Relaxed crystal structures

TaO(AsO4) (Pnma), relaxed in r2SCAN:
{"group": "Pnma", "cell": {"a": 11.662, "b": 5.508, "c": 6.875}, "sites": [["Ta", "4c", 0.0589, 0.25, 0.3391], ["As", "4c", 0.3461, 0.25, 0.5277], ["O", "4b", 0, 0, 0.5], ["O", "4c", 0.205, 0.25, 0.4817], ["O", "4c", 0.9142, 0.25, 0.1866], ["O", "8d", 0.1228, 0.0008, 0.1517]]}

TaO(AsO4) (Cmc21), relaxed in r2SCAN:
{"group": "Cmc2_1", "cell": {"a": 6.629, "b": 12.13, "c": 5.431}, "sites": [["Ta", "4a", 0, 0.1066, 0], ["As", "4a", 0, 0.3036, 0.4822], ["O", "4a", 0, 0.0176, 0.2864], ["O", "4a", 0, 0.2081, 0.7035], ["O", "4a", 0, 0.2478, 0.2017], ["O", "8b", 0.2015, 0.3865, 0.5081]]}

BaTaSbO6 (P312), relaxed in r2SCAN:
{"group": "P312", "cell": {"a": 5.363, "c": 5.711}, "sites": [["Ba", "1a", 0, 0, 0], ["Sb", "1d", "1/3", "2/3", 0.5], ["Ta", "1f", "2/3", "1/3", 0.5], ["O", "6l", 0.3917, -0.0006, 0.3049]]}

Ba4Ta2O9 (P321), relaxed in r2SCAN:
{"group": "P321", "cell": {"a": 10.298, "c": 8.48}, "sites": [["Ba", "6g", 0.0173, 0.6737, 0.2567], ["Ba", "3f", 0.3183, 0, 0.5], ["Ba", "3e", 0.34, 0, 0], ["Ta", "2d", "1/3", "2/3", 0.0746], ["Ta", "2d", "1/3", "2/3", 0.4316], ["Ta", "2c", 0, 0, 0.3232], ["O", "6g", 0.8226, 0.507, 0.0238], ["O", "6g", 0.1721, 0.0103, 0.2269], ["O", "6g", 0.1783, 0.5243, 0.252], ["O", "6g", 0.6803, 0.1763, 0.471], ["O", "3f", 0.8546, 0, 0.5]]}

KBaCeTaO6 (F-43m), relaxed in r2SCAN:
{"group": "F-43m", "cell": {"a": 8.468}, "sites": [["Ta", "4a", 0, 0, 0], ["Ce", "4b", 0.5, 0.5, 0.5], ["K", "4c", 0.25, 0.25, 0.25], ["Ba", "4d", 0.75, 0.75, 0.75], ["O", "24f", 0.2354, 0, 0]]}

KBaCeTaO6 (F-43m), relaxed in r2SCANh:
{"group": "F-43m", "cell": {"a": 8.443}, "sites": [["Ta", "4a", 0, 0, 0], ["Ce", "4b", 0.5, 0.5, 0.5], ["K", "4c", 0.25, 0.25, 0.25], ["Ba", "4d", 0.75, 0.75, 0.75], ["O", "24f", 0.2357, 0, 0]]}

K2PaTaO6 (Fm-3m), relaxed in r2SCAN:
{"group": "Fm-3m", "cell": {"a": 8.349}, "sites": [["Ta", "4a", 0, 0, 0], ["Pa", "4b", 0.5, 0.5, 0.5], ["K", "8c", 0.25, 0.25, 0.25], ["O", "24e", 0.239, 0, 0]]}

Na2PaTaO6 (P21/c), relaxed in HSEsol:
{"group": "P2_1/n", "cell": {"a": 5.591, "b": 5.717, "c": 8.004, "beta": 89.81}, "sites": [["Ta", "2c", 0, 0.5, 0], ["Pa", "2b", 0.5, 0, 0], ["Na", "4e", 0.9924, 0.033, 0.2509], ["O", "4e", 0.0885, 0.4731, 0.2385], ["O", "4e", 0.7152, 0.3046, 0.0445], ["O", "4e", 0.192, 0.2167, 0.9522]]}

Rb2PaTaO6 (Fm-3m), relaxed in r2SCAN:
{"group": "Fm-3m", "cell": {"a": 8.413}, "sites": [["Ta", "4a", 0, 0, 0], ["Pa", "4b", 0.5, 0.5, 0.5], ["Rb", "8c", 0.25, 0.25, 0.25], ["O", "24e", 0.2387, 0, 0]]}

Rb2PaTaO6 (P63/mmc), relaxed in r2SCAN:
{"group": "P6_3/mmc", "cell": {"a": 6.11, "c": 19.724}, "sites": [["Rb", "2a", 0, 0, 0], ["Rb", "4f", "1/3", "2/3", 0.1485], ["Rb", "2d", "1/3", "2/3", 0.75], ["Pa", "4f", "1/3", "2/3", 0.5636], ["Ta", "4e", 0, 0, 0.1788], ["O", "6g", 0.5, 0, 0], ["O", "12k", 0.8401, 0.6802, 0.1268], ["O", "6h", 0.1382, 0.2764, 0.25]]}

Rb2PaTaO6 (Imma), relaxed in r2SCAN:
{"group": "Imma", "cell": {"a": 7.969, "b": 7.749, "c": 11.16}, "sites": [["Ta", "4a", 0, 0, 0], ["Pa", "4c", 0.25, 0.25, 0.25], ["Rb", "4b", 0, 0, 0.5], ["Rb", "4d", 0.25, 0.25, 0.75], ["O", "4e", 0, 0.25, 0.9504], ["O", "4e", 0, 0.25, 0.3268], ["O", "16j", 0.1788, 0.0511, 0.121]]}
